Relaxed surfaces of V7Sn (I4/mmm)

Miller indices refer to the conventional cell with roughly a = 4.3 Å, c = 12.3 Å. A slab's termination, or an adsorbate's site, needn't be the most stable one. Unless it was free, the lattice is the bulk crystal's, which may come from another functional.

A (001) slab (2 Sn and 14 V atoms), relaxed in RPBE with the first 10 atoms held:
16
Lattice="4.3547 0 0 0 4.3547 0 0 0 25.306" pbc="T T F"
Sn 2.177 2.177 5.917
V 0 0 6.333
V 2.177 0 7.709
V 0 2.177 7.709
V 0 0 9.121
V 2.177 2.177 9.173
V 2.177 0 10.542
V 0 2.177 10.542
Sn 0 0 12.264
V 2.177 2.177 12.264
V 2.177 0 13.986
V 0 2.177 13.986
V 0 0 15.406
V 2.177 2.177 15.395
V 2.177 0 16.68
V 0 2.177 16.68

A (001) slab (2 Sn and 14 V atoms), relaxed in RPBE with the first 10 atoms held:
16
Lattice="4.3547 0 0 0 4.3547 0 0 0 25.306" pbc="T T F"
V 2.177 0 6.126
V 0 2.177 6.126
V 0 0 7.4
V 2.177 2.177 7.411
V 2.177 0 8.82
V 0 2.177 8.82
Sn 0 0 10.542
V 2.177 2.177 10.542
V 2.177 0 12.264
V 0 2.177 12.264
V 2.177 2.177 13.629
V 0 0 13.722
V 2.177 0 15.108
V 0 2.177 15.108
V 0 0 16.476
Sn 2.177 2.177 16.899

A (001) slab with O added as an adsorbate (1 O, 4 Sn and 28 V atoms), relaxed in RPBE with the first 20 atoms held:
33
Lattice="4.3547 4.3547 0 -4.3547 4.3547 0 0 0 25.306" pbc="T T F"
Sn -2.177 2.177 5.917
Sn 2.177 2.177 5.917
V 0 0 6.333
V 0 4.355 6.333
V 0 2.177 7.709
V -2.177 4.355 7.709
V 2.177 4.355 7.709
V 0 6.532 7.709
V 0 0 9.121
V 0 4.355 9.121
V -2.177 2.177 9.173
V 2.177 2.177 9.173
V 0 2.177 10.542
V -2.177 4.355 10.542
V 2.177 4.355 10.542
V 0 6.532 10.542
Sn 0 0 12.264
V -2.177 2.177 12.264
V 2.177 2.177 12.264
Sn 0 4.355 12.264
V -0.056 2.177 13.988
V -2.178 4.299 13.988
V 2.177 4.41 13.988
V 0.056 6.532 13.988
V 2.177 2.177 15.215
V -0.001 0 15.432
V -0.001 4.354 15.432
V -2.178 2.177 15.455
V 0.141 2.177 16.736
V 2.176 4.213 16.735
V -2.179 4.497 16.735
V -0.142 6.532 16.735
O 2.178 2.177 17.327
